Relaxed structures: R-3c Al2O3(01-12) on R3m InGaZnO4(11-20)

4 cells of Al2O3(01-12) on 2 of InGaZnO4(11-20), with [2-1-10] along [2-201]; the film is strained by +2.4% and −1.2% in the plane and −0.2% along its normal. The learned potential PET-MAD placed the film on the substrate, for up to three pairs of terminations. DFT then relaxed up to 6 Å on each side of the interface, with the rest of the substrate held and the rest of the film rigid, and the same atoms of each slab alone.

The interface (80 Al, 22 Ga, 22 In, 208 O and 22 Zn atoms), relaxed in r2SCAN+rVV10:
354
Lattice="-3.822 8.5737 0 -11.4659 0 0 0 0 48" pbc="T T F"
O -13.31 4.18 6.877
O -7.577 4.18 6.877
O -13.363 7.833 6.907
O -7.63 7.833 6.907
O -11.153 2.14 6.987
O -5.42 2.14 6.987
O -9.683 5.733 7.02
O -3.95 5.733 7.02
In -9.531 3.436 7.135
In -3.798 3.436 7.135
Ga -13.57 6.018 7.148
Ga -7.837 6.018 7.148
Zn -11.1 0.28 7.246
Zn -5.367 0.28 7.246
O -8.553 2 8.547
O -2.82 2 8.547
In -12.398 3.05 8.548
In -6.665 3.05 8.548
O -10.439 8.067 8.515
O -4.706 8.067 8.515
Zn -12.371 8.566 8.529
Zn -6.638 8.566 8.529
Ga -10.542 6.088 8.629
Ga -4.809 6.088 8.629
O -12.428 6.097 8.692
O -6.695 6.097 8.692
O -10.586 4.138 8.861
O -4.853 4.138 8.861
O -13.33 8.072 10.241
O -7.597 8.072 10.241
O -11.488 1.94 10.277
O -5.755 1.94 10.277
In -9.554 2.963 10.304
In -3.821 2.963 10.304
O -7.678 4.095 10.271
O -1.945 4.095 10.271
Ga -13.383 6.053 10.309
Ga -7.65 6.053 10.309
O -9.55 6.177 10.286
O -3.817 6.177 10.286
Zn -15.267 8.552 10.298
Zn -9.534 8.552 10.298
Zn -8.599 0.006 11.934
Zn -2.866 0.006 11.934
O -8.599 1.974 11.934
O -2.866 1.974 11.934
In -12.421 3.033 11.934
In -6.688 3.033 11.934
O -10.51 4.107 11.934
O -4.777 4.107 11.934
O -12.421 6.074 11.934
Ga -10.51 6.055 11.934
O -6.688 6.074 11.934
Ga -4.777 6.055 11.934
O -10.51 8.024 11.934
O -4.777 8.024 11.934
Zn -11.466 0.006 13.589
Zn -5.733 0.006 13.589
O -11.466 1.974 13.589
O -5.733 1.974 13.589
In -9.555 3.033 13.589
In -3.822 3.033 13.589
O -7.644 4.107 13.589
O -1.911 4.107 13.589
Ga -13.377 6.055 13.589
O -9.555 6.074 13.589
Ga -7.644 6.055 13.589
O -3.822 6.074 13.589
O -13.377 8.024 13.589
O -7.644 8.024 13.589
Zn -8.599 0.006 15.244
Zn -2.866 0.006 15.244
O -8.599 1.974 15.244
O -2.866 1.974 15.244
In -12.421 3.033 15.244
In -6.688 3.033 15.244
O -10.51 4.107 15.244
O -4.777 4.107 15.244
O -12.421 6.074 15.244
Ga -10.51 6.055 15.244
O -6.688 6.074 15.244
Ga -4.777 6.055 15.244
O -10.51 8.024 15.244
O -4.777 8.024 15.244
Zn -11.466 0.006 16.899
Zn -5.733 0.006 16.899
O -11.466 1.974 16.899
O -5.733 1.974 16.899
In -9.555 3.033 16.899
In -3.822 3.033 16.899
O -7.644 4.107 16.899
O -1.911 4.107 16.899
Ga -13.377 6.055 16.899
O -9.555 6.074 16.899
Ga -7.644 6.055 16.899
O -3.822 6.074 16.899
O -13.377 8.024 16.899
O -7.644 8.024 16.899
Zn -8.599 0.006 18.554
Zn -2.866 0.006 18.554
O -8.599 1.974 18.554
O -2.866 1.974 18.554
In -12.421 3.033 18.554
In -6.688 3.033 18.554
O -10.51 4.107 18.554
O -4.777 4.107 18.554
O -12.421 6.074 18.554
Ga -10.51 6.055 18.554
O -6.688 6.074 18.554
Ga -4.777 6.055 18.554
O -10.51 8.024 18.554
O -4.777 8.024 18.554
O -11.446 1.844 20.096
O -5.708 1.985 20.144
In -3.832 3.003 20.127
O -3.715 6.069 20.111
In -9.508 3.032 20.164
O -7.688 4.109 20.158
Ga -7.725 5.998 20.241
Ga -13.289 6.091 20.225
O -13.325 8.061 20.206
Zn -15.217 8.458 20.172
O -9.704 6.093 20.312
O -7.592 7.971 20.303
Zn -9.534 8.557 20.282
O -13.264 4.108 20.388
O -8.606 1.987 21.72
O -4.68 4.099 21.701
Ga -4.765 5.918 21.709
O -2.929 1.867 21.75
In -12.398 2.594 21.769
O -6.634 5.885 21.814
O -12.271 6.527 21.836
Zn -8.444 0.093 21.866
O -10.629 3.8 21.899
O -4.599 7.765 21.909
Zn -6.539 8.388 21.998
O -6.418 0.364 22.138
In -6.576 2.621 22.097
Ga -10.55 5.674 22.14
O -9.187 6.49 22.984
In -3.422 3.355 23.247
Ga -7.607 5.671 23.441
Zn -8.883 8.49 23.427
In -9.761 2.686 23.535
O -9.755 0.568 23.649
O -1.002 1.46 23.552
O -7.885 3.689 23.598
O -3.135 5.444 23.61
Ga -12.944 6.268 23.585
Zn -3.94 8.308 23.684
O -5.253 2.687 23.786
O -11.521 5.25 23.84
O -7.037 7.613 23.764
O -2.783 2.706 25.141
O -6.686 5.316 25.11
O -4.582 7.103 25.133
O -7.447 0.456 25.234
O -11.272 3.014 25.165
O -13.341 7.168 25.166
O -4.838 0.702 25.28
O -9.343 4.85 25.309
Al -9.282 0.403 25.433
Al -1.237 1.728 25.36
Al -6.488 7.106 25.448
Al -4.803 2.506 25.512
Al -7.892 3.831 25.49
Al -11.189 4.793 25.533
Al -3.31 5.862 25.533
Al -9.948 8.027 25.845
O -11.112 0.724 26.11
O -8.949 2.264 26.051
O -4.275 4.424 26.133
O -2.263 0.219 26.162
O -6.433 2.908 26.208
O -13.095 4.97 26.161
O -10.909 6.544 26.272
O -8.307 7.151 26.281
Al -3.965 0.357 26.944
Al -7.402 1.45 26.901
Al -10.666 2.485 26.886
Al -2.618 3.557 26.883
Al -5.922 4.713 26.942
Al -12.642 6.729 26.947
Al -4.471 7.936 26.906
Al -9.221 5.676 26.965
O -1.187 2.425 27.226
O -3.988 2.17 27.274
O -10.622 4.282 27.344
O -7.814 4.578 27.327
O -5.833 6.516 27.27
O -3.121 6.694 27.281
O -12.599 8.568 27.289
O -6.018 0.319 27.423
O -10.481 1.801 28.598
O -7.758 2.065 28.607
O -5.689 3.963 28.627
O -2.963 4.199 28.599
O -12.404 6.075 28.636
O -9.631 6.344 28.647
O -7.6 8.251 28.639
O -4.848 8.511 28.616
Al -9.103 0.636 28.984
Al -0.97 1.746 28.955
Al -4.318 2.792 28.989
Al -7.652 3.866 29.003
Al -11.004 4.925 29
Al -2.896 6.005 28.99
Al -6.214 7.086 28.984
Al -9.579 8.151 29.039
O -5.302 1.372 29.719
O -2.695 1.946 29.675
O -11.996 3.5 29.691
O -9.376 4.081 29.706
O -7.205 5.657 29.699
O -4.607 6.232 29.689
O -13.907 7.786 29.692
O -11.305 8.37 29.707
Al -3.682 0.512 30.396
Al -7.024 1.578 30.395
Al -10.37 2.656 30.396
Al -2.247 3.721 30.395
Al -5.593 4.799 30.396
Al -8.935 5.865 30.395
Al -12.281 6.942 30.396
Al -4.158 8.008 30.395
O -11.742 1.245 30.753
O -8.984 1.492 30.754
O -6.964 3.389 30.753
O -4.207 3.636 30.754
O -13.653 5.532 30.753
O -10.895 5.779 30.754
O -8.875 7.676 30.753
O -6.117 7.923 30.754
O -6.809 0.885 32.097
O -4.052 1.133 32.098
O -2.032 3.028 32.097
O -10.74 3.276 32.098
O -8.72 5.172 32.097
O -5.963 5.42 32.098
O -3.943 7.315 32.097
O -12.651 7.563 32.098
Al -8.767 0.8 32.455
Al -12.11 1.866 32.454
Al -3.99 2.944 32.455
Al -7.332 4.01 32.454
Al -10.678 5.087 32.455
Al -14.021 6.153 32.454
Al -5.9 7.231 32.455
Al -9.243 8.297 32.454
O -1.629 0.439 33.159
O -10.489 1.016 33.157
O -8.318 2.583 33.159
O -5.712 3.159 33.157
O -3.54 4.726 33.159
O -12.4 5.303 33.157
O -10.229 6.869 33.159
O -7.623 7.446 33.157
Al -3.351 0.654 33.86
Al -6.697 1.732 33.861
Al -10.039 2.797 33.86
Al -1.919 3.875 33.861
Al -5.262 4.941 33.86
Al -8.608 6.018 33.861
Al -11.95 7.084 33.86
Al -3.83 8.162 33.861
O -8.068 0.321 34.218
O -5.311 0.568 34.219
O -3.291 2.465 34.218
O -11.999 2.712 34.219
O -9.979 4.608 34.218
O -7.222 4.855 34.219
O -5.202 6.752 34.218
O -13.91 6.998 34.219
O -0.378 0.209 35.562
O -9.825 2.104 35.562
O -7.067 2.353 35.562
O -5.047 4.248 35.562
O -2.289 4.496 35.562
O -11.736 6.391 35.562
O -8.978 6.639 35.562
O -6.958 8.535 35.562
Al -8.436 0.942 35.919
Al -11.782 2.02 35.92
Al -3.659 3.086 35.919
Al -7.005 4.163 35.92
Al -10.347 5.229 35.919
Al -13.693 6.306 35.92
Al -5.57 7.373 35.919
Al -8.915 8.45 35.92
O -6.816 0.092 36.622
O -4.644 1.659 36.623
O -2.038 2.235 36.622
O -11.333 3.802 36.623
O -8.727 4.379 36.622
O -6.555 5.945 36.623
O -3.949 6.522 36.622
O -13.244 8.089 36.623
Al -3.026 0.809 37.322
Al -6.367 1.871 37.322
Al -9.715 2.952 37.322
Al -13.055 4.014 37.322
Al -4.937 5.095 37.322
Al -8.277 6.158 37.322
Al -11.626 7.239 37.322
Al -14.966 8.301 37.322
O -11.078 1.532 37.709
O -8.329 1.798 37.709
O -6.3 3.675 37.709
O -3.552 3.941 37.709
O -12.989 5.819 37.709
O -10.24 6.085 37.709
O -8.211 7.962 37.709
O -5.463 8.228 37.709
O -6.125 1.178 38.983
O -3.38 1.45 38.984
O -12.813 3.321 38.983
O -10.068 3.593 38.984
O -8.036 5.465 38.983
O -5.291 5.737 38.984
O -14.725 7.608 38.983
O -11.979 7.88 38.984
Al -8.127 1.111 39.432
Al -11.451 2.139 39.433
Al -3.35 3.255 39.432
Al -6.673 4.282 39.433
Al -10.038 5.398 39.432
Al -13.362 6.426 39.433
Al -5.261 7.541 39.432
Al -8.585 8.569 39.433
O -0.966 0.721 40.201
O -9.835 1.325 40.199
O -7.654 2.864 40.201
O -5.058 3.468 40.199
O -2.877 5.007 40.201
O -11.746 5.612 40.199
O -9.565 7.151 40.201
O -6.969 7.755 40.199
Al -2.795 1.054 40.709
Al -6.031 1.88 40.709
Al -9.483 3.197 40.709
Al -12.719 4.024 40.709
Al -4.705 5.34 40.709
Al -7.942 6.167 40.709
Al -11.394 7.484 40.709
Al -14.63 8.311 40.709
O -7.311 0.616 41.116
O -4.587 0.939 41.118
O -2.534 2.759 41.116
O -11.276 3.083 41.118
O -9.222 4.903 41.116
O -6.498 5.226 41.118
O -4.445 7.046 41.116
O -13.187 7.369 41.118

The strained slab of R-3c Al2O3(01-12) alone (80 Al and 120 O atoms), relaxed in r2SCAN+rVV10:
200
Lattice="-3.822 8.5737 0 -11.4659 0 0 0 0 30.24" pbc="T T F"
O -7.505 0.514 7.165
O -4.782 0.838 7.167
O -2.727 2.657 7.166
O -11.47 2.981 7.168
O -9.416 4.801 7.166
O -6.693 5.125 7.167
O -4.638 6.944 7.166
O -13.381 7.268 7.167
Al -9.3 0.4 7.571
Al -1.284 1.714 7.572
Al -4.522 2.544 7.571
Al -7.973 3.858 7.572
Al -11.211 4.687 7.571
Al -3.196 6.001 7.571
Al -6.434 6.83 7.571
Al -9.884 8.145 7.571
O -2.258 0.127 8.088
O -11.127 0.732 8.085
O -8.946 2.271 8.088
O -6.35 2.875 8.085
O -4.169 4.415 8.088
O -13.039 5.019 8.085
O -10.857 6.558 8.087
O -8.261 7.162 8.085
Al -3.97 0.342 8.848
Al -7.332 1.454 8.846
Al -10.658 2.485 8.848
Al -2.555 3.598 8.846
Al -5.881 4.629 8.848
Al -9.244 5.741 8.847
Al -12.569 6.772 8.848
Al -4.466 7.884 8.847
O -8.719 0.003 9.298
O -5.972 0.271 9.298
O -3.942 2.146 9.298
O -1.194 2.414 9.298
O -10.63 4.289 9.298
O -7.883 4.558 9.298
O -5.853 6.433 9.298
O -3.105 6.701 9.298
O -10.452 1.801 10.568
O -7.701 2.063 10.567
O -5.675 3.944 10.568
O -2.924 4.206 10.567
O -12.363 6.088 10.568
O -9.613 6.35 10.568
O -7.585 8.232 10.567
O -4.835 8.493 10.568
Al -9.068 0.644 10.962
Al -0.949 1.724 10.961
Al -4.29 2.788 10.962
Al -7.638 3.867 10.961
Al -10.979 4.931 10.962
Al -2.86 6.011 10.961
Al -6.201 7.074 10.962
Al -9.549 8.155 10.961
O -5.276 1.36 11.667
O -2.669 1.94 11.667
O -11.964 3.503 11.667
O -9.357 4.084 11.667
O -7.187 5.647 11.667
O -4.58 6.227 11.667
O -13.875 7.79 11.667
O -11.268 8.37 11.667
Al -3.654 0.511 12.354
Al -6.997 1.577 12.352
Al -10.343 2.655 12.354
Al -2.219 3.72 12.352
Al -5.565 4.798 12.354
Al -8.908 5.864 12.352
Al -12.254 6.941 12.354
Al -4.13 8.007 12.352
O -11.714 1.244 12.71
O -8.956 1.491 12.711
O -6.936 3.388 12.71
O -4.179 3.635 12.711
O -13.625 5.531 12.71
O -10.867 5.778 12.711
O -8.847 7.674 12.71
O -6.09 7.921 12.711
O -6.782 0.884 14.054
O -4.024 1.132 14.055
O -2.004 3.027 14.054
O -10.713 3.275 14.055
O -8.693 5.171 14.054
O -5.935 5.419 14.055
O -3.915 7.314 14.054
O -12.623 7.562 14.055
Al -8.739 0.799 14.412
Al -12.082 1.865 14.412
Al -3.962 2.942 14.412
Al -7.305 4.009 14.412
Al -10.65 5.086 14.412
Al -13.993 6.152 14.412
Al -5.873 7.229 14.412
Al -9.216 8.296 14.412
O -1.601 0.438 15.116
O -10.462 1.015 15.114
O -8.29 2.581 15.116
O -5.684 3.158 15.114
O -3.513 4.725 15.116
O -12.373 5.301 15.114
O -10.201 6.868 15.116
O -7.595 7.445 15.114
Al -3.323 0.653 15.817
Al -6.669 1.73 15.818
Al -10.012 2.796 15.817
Al -1.892 3.874 15.818
Al -5.234 4.94 15.817
Al -8.58 6.017 15.818
Al -11.923 7.083 15.817
Al -3.803 8.161 15.818
O -8.04 0.32 16.175
O -5.283 0.567 16.176
O -3.263 2.464 16.175
O -11.972 2.711 16.176
O -9.951 4.607 16.175
O -7.194 4.854 16.176
O -5.174 6.75 16.175
O -13.882 6.997 16.176
O -0.351 0.208 17.52
O -9.797 2.103 17.519
O -7.039 2.351 17.52
O -5.019 4.247 17.519
O -2.262 4.495 17.52
O -11.708 6.39 17.519
O -8.95 6.638 17.52
O -6.93 8.534 17.519
Al -8.409 0.941 17.876
Al -11.754 2.018 17.877
Al -3.631 3.085 17.876
Al -6.977 4.162 17.877
Al -10.32 5.228 17.876
Al -13.665 6.305 17.877
Al -5.542 7.372 17.876
Al -8.888 8.449 17.877
O -6.788 0.091 18.579
O -4.617 1.657 18.58
O -2.011 2.234 18.579
O -11.305 3.801 18.58
O -8.699 4.378 18.579
O -6.527 5.944 18.58
O -3.922 6.521 18.579
O -13.216 8.088 18.58
Al -2.999 0.807 19.279
Al -6.339 1.87 19.279
Al -9.687 2.951 19.279
Al -13.027 4.013 19.279
Al -4.91 5.094 19.279
Al -8.25 6.157 19.279
Al -11.598 7.238 19.279
Al -14.938 8.3 19.279
O -11.05 1.531 19.666
O -8.301 1.797 19.666
O -6.273 3.674 19.666
O -3.524 3.94 19.666
O -12.961 5.818 19.666
O -10.212 6.083 19.666
O -8.184 7.961 19.666
O -5.435 8.227 19.666
O -6.097 1.177 20.94
O -3.352 1.449 20.941
O -12.786 3.32 20.94
O -10.041 3.592 20.941
O -8.008 5.463 20.94
O -5.263 5.736 20.941
O -14.697 7.607 20.94
O -11.952 7.879 20.941
Al -8.1 1.11 21.389
Al -11.423 2.138 21.39
Al -3.322 3.253 21.389
Al -6.646 4.281 21.39
Al -10.01 5.397 21.389
Al -13.334 6.425 21.39
Al -5.233 7.54 21.389
Al -8.557 8.568 21.39
O -0.938 0.719 22.158
O -9.807 1.324 22.156
O -7.626 2.863 22.158
O -5.03 3.467 22.156
O -2.849 5.006 22.158
O -11.718 5.611 22.156
O -9.537 7.15 22.158
O -6.941 7.754 22.156
Al -2.767 1.052 22.666
Al -6.003 1.879 22.666
Al -9.455 3.196 22.666
Al -12.692 4.023 22.666
Al -4.678 5.339 22.666
Al -7.914 6.166 22.666
Al -11.366 7.483 22.666
Al -14.603 8.309 22.666
O -7.284 0.615 23.073
O -4.56 0.938 23.075
O -2.506 2.758 23.073
O -11.248 3.081 23.075
O -9.194 4.902 23.073
O -6.471 5.225 23.075
O -4.417 7.045 23.073
O -13.159 7.368 23.075
